Relaxed structures: amorphous Sc0.8Zn0.2O1.4 on 4H-SiC

The learned potential PET-MAD made the insulator by melting and quenching. DFT then relaxed each cell, the stacks only partly.

A periodic stack with two interfaces, and hydrogen caps where the channel is cut (C120H24O75Sc36Si120Zn9), relaxed in r2SCAN:
384
Lattice="9.2284 5.328 0 -9.2284 5.328 0 0 0 46.2494" pbc="T T T"
Si 1.566 2.652 -0.004
Si -6.144 5.296 0
Si 0.025 5.318 0.007
Si -1.532 7.964 0.016
Si 1.509 8.003 0.007
C 0.01 1.777 0.584
C -7.702 4.447 0.62
C -4.607 4.419 0.627
C -1.526 4.439 0.623
C 1.565 4.429 0.614
C 4.631 4.451 0.594
C -6.134 7.094 0.619
C -3.08 7.1 0.626
C 0.003 7.085 0.64
C 3.076 7.104 0.602
C 6.168 7.089 0.6
C -1.527 9.761 0.609
Si 0.003 1.775 2.497
Si -7.696 4.442 2.506
Si -4.613 4.435 2.509
Si -1.536 4.439 2.508
Si 1.544 4.438 2.509
Si 4.618 4.443 2.502
Si 7.692 4.44 2.503
Si -6.148 7.102 2.507
Si -3.079 7.102 2.51
Si -0.001 7.099 2.516
Si 3.075 7.103 2.503
Si 6.156 7.1 2.503
C -1.538 0.888 3.142
C 1.538 0.888 3.142
C -6.152 3.552 3.142
C -3.076 3.552 3.142
C 0 3.552 3.142
C 3.076 3.552 3.142
C 6.152 3.552 3.142
C -4.614 6.216 3.142
C -1.538 6.216 3.142
C 1.538 6.216 3.142
C 4.614 6.216 3.142
C 0 8.88 3.142
Si -1.538 0.888 5.036
Si 1.538 0.888 5.036
Si -6.152 3.552 5.036
Si -3.076 3.552 5.036
Si 0 3.552 5.036
Si 3.076 3.552 5.036
Si 6.152 3.552 5.036
Si -4.614 6.216 5.036
Si -1.538 6.216 5.036
Si 1.538 6.216 5.036
Si 4.614 6.216 5.036
Si 0 8.88 5.036
C -3.076 1.776 5.666
C 0 1.776 5.666
C 3.076 1.776 5.666
C -7.69 4.44 5.666
C -4.614 4.44 5.666
C -1.538 4.44 5.666
C 1.538 4.44 5.666
C 4.614 4.44 5.666
C 7.69 4.44 5.666
C -3.076 7.104 5.666
C 0 7.104 5.666
C 3.076 7.104 5.666
Si -3.076 1.776 7.554
Si 0 1.776 7.554
Si 3.076 1.776 7.554
Si -7.69 4.44 7.554
Si -4.614 4.44 7.554
Si -1.538 4.44 7.554
Si 1.538 4.44 7.554
Si 4.614 4.44 7.554
Si 7.69 4.44 7.554
Si -3.076 7.104 7.554
Si 0 7.104 7.554
Si 3.076 7.104 7.554
C 0 0 8.178
C -4.614 2.664 8.178
C -1.538 2.664 8.178
C 1.538 2.664 8.178
C 4.614 2.664 8.178
C -6.152 5.328 8.178
C -3.076 5.328 8.178
C 0 5.328 8.178
C 3.076 5.328 8.178
C 6.152 5.328 8.178
C -1.538 7.992 8.178
C 1.538 7.992 8.178
Si 0 0 10.071
Si -4.614 2.664 10.071
Si -1.538 2.664 10.071
Si 1.538 2.664 10.071
Si 4.614 2.664 10.071
Si -6.152 5.328 10.071
Si -3.076 5.328 10.071
Si 0 5.328 10.071
Si 3.076 5.328 10.071
Si 6.152 5.328 10.071
Si -1.538 7.992 10.071
Si 1.538 7.992 10.071
C -3.076 1.776 10.702
C 0 1.776 10.702
C 3.076 1.776 10.702
C -7.69 4.44 10.702
C -4.614 4.44 10.702
C -1.538 4.44 10.702
C 1.538 4.44 10.702
C 4.614 4.44 10.702
C 7.69 4.44 10.702
C -3.076 7.104 10.702
C 0 7.104 10.702
C 3.076 7.104 10.702
H -3.076 1.776 11.772
H 0 1.776 11.772
H 3.076 1.776 11.772
H -7.69 4.44 11.772
H -4.614 4.44 11.772
H -1.538 4.44 11.772
H 1.538 4.44 11.772
H 4.614 4.44 11.772
H 7.69 4.44 11.772
H -3.076 7.104 11.772
H 0 7.104 11.772
H 3.076 7.104 11.772
H -3.076 1.776 15.632
H 0 1.776 15.632
H 3.076 1.776 15.632
H -7.69 4.44 15.632
H -4.614 4.44 15.632
H -1.538 4.44 15.632
H 1.538 4.44 15.632
H 4.614 4.44 15.632
H 7.69 4.44 15.632
H -3.076 7.104 15.632
H 0 7.104 15.632
H 3.076 7.104 15.632
C -3.076 1.776 16.702
C 0 1.776 16.702
C 3.076 1.776 16.702
C -7.69 4.44 16.702
C -4.614 4.44 16.702
C -1.538 4.44 16.702
C 1.538 4.44 16.702
C 4.614 4.44 16.702
C 7.69 4.44 16.702
C -3.076 7.104 16.702
C 0 7.104 16.702
C 3.076 7.104 16.702
Si 0 0 17.333
Si -4.614 2.664 17.333
Si -1.538 2.664 17.333
Si 1.538 2.664 17.333
Si 4.614 2.664 17.333
Si -6.152 5.328 17.333
Si -3.076 5.328 17.333
Si 0 5.328 17.333
Si 3.076 5.328 17.333
Si 6.152 5.328 17.333
Si -1.538 7.992 17.333
Si 1.538 7.992 17.333
C 0 0 19.227
C -4.614 2.664 19.227
C -1.538 2.664 19.227
C 1.538 2.664 19.227
C 4.614 2.664 19.227
C -6.152 5.328 19.227
C -3.076 5.328 19.227
C 0 5.328 19.227
C 3.076 5.328 19.227
C 6.152 5.328 19.227
C -1.538 7.992 19.227
C 1.538 7.992 19.227
Si -3.076 1.776 19.85
Si 0 1.776 19.85
Si 3.076 1.776 19.85
Si -7.69 4.44 19.85
Si -4.614 4.44 19.85
Si -1.538 4.44 19.85
Si 1.538 4.44 19.85
Si 4.614 4.44 19.85
Si 7.69 4.44 19.85
Si -3.076 7.104 19.85
Si 0 7.104 19.85
Si 3.076 7.104 19.85
C -3.076 1.776 21.738
C 0 1.776 21.738
C 3.076 1.776 21.738
C -7.69 4.44 21.738
C -4.614 4.44 21.738
C -1.538 4.44 21.738
C 1.538 4.44 21.738
C 4.614 4.44 21.738
C 7.69 4.44 21.738
C -3.076 7.104 21.738
C 0 7.104 21.738
C 3.076 7.104 21.738
Si -1.538 0.888 22.369
Si 1.538 0.888 22.369
Si -6.152 3.552 22.369
Si -3.076 3.552 22.369
Si 0 3.552 22.369
Si 3.076 3.552 22.369
Si 6.152 3.552 22.369
Si -4.614 6.216 22.369
Si -1.538 6.216 22.369
Si 1.538 6.216 22.369
Si 4.614 6.216 22.369
Si 0 8.88 22.369
C -1.538 0.888 24.262
C 1.538 0.888 24.262
C -6.152 3.552 24.262
C -3.076 3.552 24.262
C 0 3.552 24.262
C 3.076 3.552 24.262
C 6.152 3.552 24.262
C -4.614 6.216 24.262
C -1.538 6.216 24.262
C 1.538 6.216 24.262
C 4.614 6.216 24.262
C 0 8.88 24.262
Si 0.003 1.78 24.905
Si 3.069 1.778 24.91
Si -7.69 4.443 24.901
Si -4.622 4.443 24.9
Si -1.54 4.443 24.886
Si 1.537 4.438 24.911
Si 4.606 4.436 24.879
Si -3.075 7.108 24.893
Si 0.001 7.101 24.898
Si 3.076 7.101 24.889
Si 6.152 7.102 24.869
Si -1.534 9.765 24.89
C 6.148 7.092 26.741
C -0.005 1.793 26.817
C 3.054 1.786 26.818
C -7.698 4.449 26.801
C -4.636 4.449 26.805
C -1.554 4.449 26.774
C 1.528 4.444 26.833
C 4.588 4.429 26.765
C -3.075 7.119 26.784
C 0.007 7.098 26.797
C 3.078 7.103 26.778
C -1.534 9.763 26.787
Si 6.129 5.306 27.318
Si -0.006 0.014 27.418
Si -4.606 2.659 27.377
Si -1.57 2.67 27.377
Si 4.607 2.66 27.403
Si -3.093 5.346 27.383
Si -0.026 5.328 27.424
Si 3.078 5.335 27.422
Si -1.522 7.98 27.434
Si 1.549 7.998 27.402
Si 1.522 2.678 27.496
Si -6.177 5.341 27.461
O -1.726 2.716 29.017
O 6.074 5.236 28.965
O -3.11 5.385 29.025
O 4.686 7.883 29.009
O 1.631 7.987 29.041
O 0.004 0.063 29.073
O -0.091 5.261 29.088
O 3.097 5.327 29.093
O -6.22 5.464 29.114
O -4.608 7.963 29.056
O -1.42 7.991 29.076
O 1.48 2.715 29.185
Zn -1.423 9.712 29.988
Zn 3.105 7.262 30.061
Sc -1.781 4.385 30.238
Sc 6.095 6.932 30.196
Sc 1.524 4.646 30.333
Sc -4.636 6.215 30.312
Zn 0.217 7.634 30.313
Sc 1.395 0.978 30.377
Sc 4.903 4.04 30.512
O 6.48 5.169 31.349
O 1.48 6.467 31.403
O -2.183 2.816 31.483
O 4.414 7.14 31.532
O 3.151 4.268 31.608
O -0.129 4.37 31.613
O -3.532 4.953 31.563
O -6.269 6.554 31.598
O -3.959 7.732 31.647
O -0.403 8.934 31.581
O 0.155 1.166 32.03
Sc 8.025 5.029 32.685
Sc -3.685 3.058 32.842
Sc 3.488 2.708 32.925
Sc -0.661 2.759 32.893
Sc 0.13 5.911 33.008
Sc 3.343 6.071 33.034
Sc -3.328 6.224 33.111
O -2.169 1.697 33.722
O -1.549 6.651 33.838
O 4.443 4.724 33.971
O 1.675 5.987 34.198
O 4.413 7.399 34.23
O -0.413 4.292 34.323
O -3.384 4.478 34.339
O -4.36 7.324 34.34
O 7.35 4.457 34.474
O 2.285 3.056 34.62
Sc 5.905 5.807 34.916
Zn -2.379 8.102 35.068
Zn 4.026 3.382 35.466
Sc 1.262 4.51 35.507
Sc -1.846 5.263 35.71
Sc -4.319 3.232 35.877
O 5.817 6.917 36.614
O -2.015 7.067 36.616
O 5.235 3.836 36.829
O -3.297 4.544 37.11
O -0.331 4.746 37.091
O 2.483 5.062 37.094
O 3.38 8.595 37.126
Zn 2.862 6.908 37.808
Sc -2.505 8.325 38.198
Sc 3.945 4.036 38.395
Sc -5.037 4.494 38.586
Sc 6.089 6.671 38.589
Sc -1.92 4.825 38.706
Sc 1.064 4.786 38.677
O 7.082 4.919 38.941
O 4.282 5.819 39.139
O -1.911 2.795 39.159
O 2.259 3.281 39.265
O 1.659 6.635 39.396
O -1.521 7.235 39.537
O -4.202 8.024 39.451
O -4.715 2.941 39.756
O -3.49 5.289 39.826
O -6.296 5.354 39.864
O -0.373 4.761 40.035
Sc 2.993 1.952 40.651
Sc 3.36 6.821 40.725
Zn 7.607 4.777 40.772
Sc 0.039 6.811 40.907
Sc -1.189 2.931 41.029
Sc -3.023 7.146 41.032
Sc -4.504 4.369 41.38
Zn -7.565 4.612 41.407
O -0.042 8.982 41.534
O -4.72 6.367 41.941
O 3.071 8.622 41.945
O -1.473 1.077 41.979
O 1.702 1.127 42.084
O 6.407 3.703 42.068
O 1.754 6.206 42.109
O -1.489 6.328 42.099
O -2.796 3.543 42.16
O 3.177 3.443 42.291
O 4.593 6.258 42.324
O -0.018 3.562 42.493
Sc 4.777 4.335 43.189
Sc 1.587 4.46 43.249
Zn 0.17 1.669 43.394
Sc -3.031 1.801 43.353
Sc -1.119 9.295 43.373
Sc -1.573 4.838 43.474
Sc -5.978 6.881 43.542
Sc 2.912 7.342 43.555
O 3.088 5.341 44.545
O 6.216 5.296 44.514
O 9.12 5.353 44.539
O 1.637 2.641 44.575
O -1.578 2.681 44.575
O 4.577 2.761 44.594
O 0.096 5.223 44.614
O -6.132 5.304 44.633
O -3.048 5.306 44.632
O 4.651 7.864 44.59
O -1.508 7.966 44.647
O 1.476 8.021 44.635
Si -4.598 2.656 46.245
Si -1.532 2.673 46.234
Si -3.081 5.324 46.243
Si 3.088 5.327 46.23
Si 6.181 5.313 46.211
Si -4.596 7.996 46.244
Si 0 10.653 46.205

A periodic stack with two interfaces, and hydrogen caps where the channel is cut (C120H24O75Sc36Si120Zn9), relaxed in r2SCAN:
384
Lattice="9.2284 5.328 0 -9.2284 5.328 0 0 0 46.1264" pbc="T T T"
Si 1.528 2.661 -0.003
Si 0.012 5.325 0.009
Si 3.082 5.337 0.039
Si 6.182 5.314 0.027
Si -4.59 7.977 0.003
Si -1.534 7.999 0.017
Si -4.613 2.669 0.064
C 0.002 1.773 0.613
C -7.669 4.435 0.59
C -4.602 4.446 0.628
C -1.536 4.439 0.586
C 1.545 4.441 0.628
C 4.624 4.431 0.616
C -6.142 7.104 0.598
C -3.068 7.098 0.629
C 0.007 7.108 0.615
C 6.154 7.098 0.615
C -1.514 9.766 0.619
C 3.078 7.104 0.651
Si -3.073 1.774 2.509
Si -0.001 1.774 2.494
Si -7.687 4.44 2.493
Si -4.611 4.442 2.516
Si -1.538 4.438 2.492
Si 1.536 4.439 2.516
Si 4.616 4.436 2.514
Si -6.151 7.101 2.503
Si -3.076 7.101 2.514
Si 0.001 7.106 2.511
Si 3.075 7.103 2.528
Si -1.531 9.768 2.507
C -1.538 0.888 3.142
C 1.538 0.888 3.142
C -6.152 3.552 3.142
C -3.076 3.552 3.142
C 0 3.552 3.142
C 3.076 3.552 3.142
C 6.152 3.552 3.142
C -4.614 6.216 3.142
C -1.538 6.216 3.142
C 1.538 6.216 3.142
C 4.614 6.216 3.142
C 0 8.88 3.142
Si -1.538 0.888 5.036
Si 1.538 0.888 5.036
Si -6.152 3.552 5.036
Si -3.076 3.552 5.036
Si 0 3.552 5.036
Si 3.076 3.552 5.036
Si 6.152 3.552 5.036
Si -4.614 6.216 5.036
Si -1.538 6.216 5.036
Si 1.538 6.216 5.036
Si 4.614 6.216 5.036
Si 0 8.88 5.036
C -3.076 1.776 5.666
C 0 1.776 5.666
C 3.076 1.776 5.666
C -7.69 4.44 5.666
C -4.614 4.44 5.666
C -1.538 4.44 5.666
C 1.538 4.44 5.666
C 4.614 4.44 5.666
C 7.69 4.44 5.666
C -3.076 7.104 5.666
C 0 7.104 5.666
C 3.076 7.104 5.666
Si -3.076 1.776 7.554
Si 0 1.776 7.554
Si 3.076 1.776 7.554
Si -7.69 4.44 7.554
Si -4.614 4.44 7.554
Si -1.538 4.44 7.554
Si 1.538 4.44 7.554
Si 4.614 4.44 7.554
Si 7.69 4.44 7.554
Si -3.076 7.104 7.554
Si 0 7.104 7.554
Si 3.076 7.104 7.554
C 0 0 8.178
C -4.614 2.664 8.178
C -1.538 2.664 8.178
C 1.538 2.664 8.178
C 4.614 2.664 8.178
C -6.152 5.328 8.178
C -3.076 5.328 8.178
C 0 5.328 8.178
C 3.076 5.328 8.178
C 6.152 5.328 8.178
C -1.538 7.992 8.178
C 1.538 7.992 8.178
Si 0 0 10.071
Si -4.614 2.664 10.071
Si -1.538 2.664 10.071
Si 1.538 2.664 10.071
Si 4.614 2.664 10.071
Si -6.152 5.328 10.071
Si -3.076 5.328 10.071
Si 0 5.328 10.071
Si 3.076 5.328 10.071
Si 6.152 5.328 10.071
Si -1.538 7.992 10.071
Si 1.538 7.992 10.071
C -3.076 1.776 10.702
C 0 1.776 10.702
C 3.076 1.776 10.702
C -7.69 4.44 10.702
C -4.614 4.44 10.702
C -1.538 4.44 10.702
C 1.538 4.44 10.702
C 4.614 4.44 10.702
C 7.69 4.44 10.702
C -3.076 7.104 10.702
C 0 7.104 10.702
C 3.076 7.104 10.702
H -3.076 1.776 11.772
H 0 1.776 11.772
H 3.076 1.776 11.772
H -7.69 4.44 11.772
H -4.614 4.44 11.772
H -1.538 4.44 11.772
H 1.538 4.44 11.772
H 4.614 4.44 11.772
H 7.69 4.44 11.772
H -3.076 7.104 11.772
H 0 7.104 11.772
H 3.076 7.104 11.772
H -3.076 1.776 15.632
H 0 1.776 15.632
H 3.076 1.776 15.632
H -7.69 4.44 15.632
H -4.614 4.44 15.632
H -1.538 4.44 15.632
H 1.538 4.44 15.632
H 4.614 4.44 15.632
H 7.69 4.44 15.632
H -3.076 7.104 15.632
H 0 7.104 15.632
H 3.076 7.104 15.632
C -3.076 1.776 16.702
C 0 1.776 16.702
C 3.076 1.776 16.702
C -7.69 4.44 16.702
C -4.614 4.44 16.702
C -1.538 4.44 16.702
C 1.538 4.44 16.702
C 4.614 4.44 16.702
C 7.69 4.44 16.702
C -3.076 7.104 16.702
C 0 7.104 16.702
C 3.076 7.104 16.702
Si 0 0 17.333
Si -4.614 2.664 17.333
Si -1.538 2.664 17.333
Si 1.538 2.664 17.333
Si 4.614 2.664 17.333
Si -6.152 5.328 17.333
Si -3.076 5.328 17.333
Si 0 5.328 17.333
Si 3.076 5.328 17.333
Si 6.152 5.328 17.333
Si -1.538 7.992 17.333
Si 1.538 7.992 17.333
C 0 0 19.227
C -4.614 2.664 19.227
C -1.538 2.664 19.227
C 1.538 2.664 19.227
C 4.614 2.664 19.227
C -6.152 5.328 19.227
C -3.076 5.328 19.227
C 0 5.328 19.227
C 3.076 5.328 19.227
C 6.152 5.328 19.227
C -1.538 7.992 19.227
C 1.538 7.992 19.227
Si -3.076 1.776 19.85
Si 0 1.776 19.85
Si 3.076 1.776 19.85
Si -7.69 4.44 19.85
Si -4.614 4.44 19.85
Si -1.538 4.44 19.85
Si 1.538 4.44 19.85
Si 4.614 4.44 19.85
Si 7.69 4.44 19.85
Si -3.076 7.104 19.85
Si 0 7.104 19.85
Si 3.076 7.104 19.85
C -3.076 1.776 21.738
C 0 1.776 21.738
C 3.076 1.776 21.738
C -7.69 4.44 21.738
C -4.614 4.44 21.738
C -1.538 4.44 21.738
C 1.538 4.44 21.738
C 4.614 4.44 21.738
C 7.69 4.44 21.738
C -3.076 7.104 21.738
C 0 7.104 21.738
C 3.076 7.104 21.738
Si -1.538 0.888 22.369
Si 1.538 0.888 22.369
Si -6.152 3.552 22.369
Si -3.076 3.552 22.369
Si 0 3.552 22.369
Si 3.076 3.552 22.369
Si 6.152 3.552 22.369
Si -4.614 6.216 22.369
Si -1.538 6.216 22.369
Si 1.538 6.216 22.369
Si 4.614 6.216 22.369
Si 0 8.88 22.369
C -1.538 0.888 24.262
C 1.538 0.888 24.262
C -6.152 3.552 24.262
C -3.076 3.552 24.262
C 0 3.552 24.262
C 3.076 3.552 24.262
C 6.152 3.552 24.262
C -4.614 6.216 24.262
C -1.538 6.216 24.262
C 1.538 6.216 24.262
C 4.614 6.216 24.262
C 0 8.88 24.262
Si -3.075 1.776 24.896
Si 0.001 1.772 24.899
Si 3.075 1.775 24.883
Si -4.61 4.433 24.891
Si -1.536 4.438 24.903
Si 1.534 4.442 24.902
Si 4.612 4.444 24.898
Si 7.688 4.44 24.896
Si -3.078 7.105 24.886
Si -0.003 7.103 24.889
Si 3.072 7.099 24.894
Si 1.534 9.767 24.889
C -3.077 1.776 26.788
C -0.002 1.764 26.785
C 3.069 1.775 26.763
C -4.61 4.421 26.784
C -1.539 4.438 26.808
C 1.523 4.442 26.801
C 7.682 4.437 26.794
C 4.604 4.453 26.812
C -3.088 7.109 26.77
C -0.014 7.104 26.78
C 3.06 7.094 26.79
C 1.529 9.761 26.787
Si -1.531 2.655 27.434
Si 1.525 2.653 27.421
Si 4.596 2.663 27.376
Si -6.153 5.327 27.354
Si -3.079 5.33 27.393
Si -0.012 5.333 27.429
Si 3.049 5.325 27.431
Si 6.157 5.342 27.407
Si -1.55 7.985 27.402
Si 1.518 7.983 27.384
Si 4.611 7.964 27.415
Si -0.004 10.65 27.421
O -1.497 2.571 29.049
O 1.589 2.681 29.032
O 4.571 2.681 29.042
O -6.086 5.283 28.99
O -3.077 5.449 29.033
O 3.009 5.323 29.118
O 6.171 5.36 29.085
O -0.021 5.461 29.083
O 4.52 7.844 29.058
O -1.578 7.966 29.058
O 1.512 7.969 29.059
O -0.05 10.604 29.072
Sc -6.145 3.606 30.165
Sc -4.664 6.184 30.221
Sc -1.15 1.158 30.308
Sc 2.845 3.458 30.301
Sc -2.989 8.925 30.283
Zn 0.085 9.011 30.327
Sc -1.612 6.016 30.372
Sc 1.412 6.218 30.383
Sc 4.73 6.234 30.443
O 4.595 4.33 31.233
O -4.769 4.522 31.222
O 3.056 7.109 31.303
O -3.141 7.159 31.306
O 7.719 4.458 31.43
O -0.124 7.15 31.378
O 6.379 6.891 31.521
O -6.047 7.145 31.456
O 1.524 4.504 31.594
O 1.672 9.505 31.593
O -1.656 4.507 31.684
Zn -3.306 3.503 31.932
O 0.06 1.64 32.085
Sc -7.327 5.917 32.605
Sc -0.206 3.644 32.659
Sc -4.596 7.901 32.982
Sc -1.011 8.251 33.022
Sc 7.488 6.149 33.237
Sc 2.762 8.087 33.158
Zn 2.345 4.817 33.341
O -4.571 3.091 33.415
O -0.546 10.051 33.919
O -1.571 2.817 34.028
O 3.945 4.062 34.007
O -5.929 6.719 33.983
O -2.768 7.97 33.965
O -7.045 4.402 34.255
O 0.63 4.363 34.413
O 2.665 6.486 34.356
O 0.163 7.585 34.531
O 6.168 6.087 34.757
Sc -3.484 2.777 34.987
Sc 4.248 5.357 35.496
Sc -5.906 5.464 35.486
Sc 0.533 9.368 35.481
Zn -2.675 8.803 35.62
Sc 1.066 6.109 35.689
Sc -0.524 3.208 35.833
O -4.241 4.598 36.014
O -0.207 1.345 36.385
O -2.277 2.844 36.706
O 2.614 5.153 36.73
O 4.628 7.159 36.664
O -1.11 9.404 36.693
O 5.508 4.496 36.803
O -7.323 5.167 36.942
Sc 6.938 5.992 36.989
O 1.333 7.649 37.104
O -0.171 4.789 37.173
Sc -3.909 3.572 37.67
Zn -0.455 8.102 37.942
Zn 1.529 4.186 38.115
Sc 3.259 6.62 38.149
Sc 0.473 0.829 38.181
Zn 2.003 9.162 38.372
Zn -1.444 5.151 38.662
O -1.45 0.885 38.832
O -5.536 3.323 38.901
O 1.376 2.442 38.989
O -1.262 6.963 39.199
O -2.881 4.08 39.343
O 2.237 5.407 39.42
O 0.406 9.411 39.4
O 4.697 6.487 39.634
Sc -4.236 3.121 40.601
Sc -0.692 8.145 40.711
Sc 7.574 6.195 40.834
Sc 3.534 5.516 40.91
Sc 1.569 2.681 41.011
O -0.023 1.742 41.637
O -1.706 9.655 41.569
O -3.082 1.906 41.786
O -4.962 4.436 41.983
O 1.909 4.473 42.02
O 3.133 2.01 42.05
O -0.027 6.906 42.109
O 3.243 7.096 42.214
O -2.955 7.108 42.267
O 4.701 4.634 42.36
Sc -4.644 6.18 42.987
Sc -2.865 8.979 43.11
Sc 1.5 6.197 43.21
Sc 5.12 6.493 43.322
Sc 3.104 3.539 43.416
Sc -6.124 3.561 43.389
Sc -1.542 6.249 43.403
Zn -0.081 1.716 43.615
O -1.57 2.606 44.445
O -9.155 5.332 44.444
O -5.995 5.285 44.447
O -3.104 5.424 44.443
O -4.567 7.969 44.447
O 1.555 2.709 44.479
O 6.174 5.249 44.501
O 0.047 5.439 44.478
O 3.07 5.359 44.503
O 1.645 7.904 44.461
O -1.609 7.952 44.488
O 4.524 8.01 44.53
Si -9.204 5.327 46.048
Si -1.536 2.654 46.054
Si -6.132 5.33 46.104
Si -3.076 5.325 46.096
Si 1.547 7.985 46.122
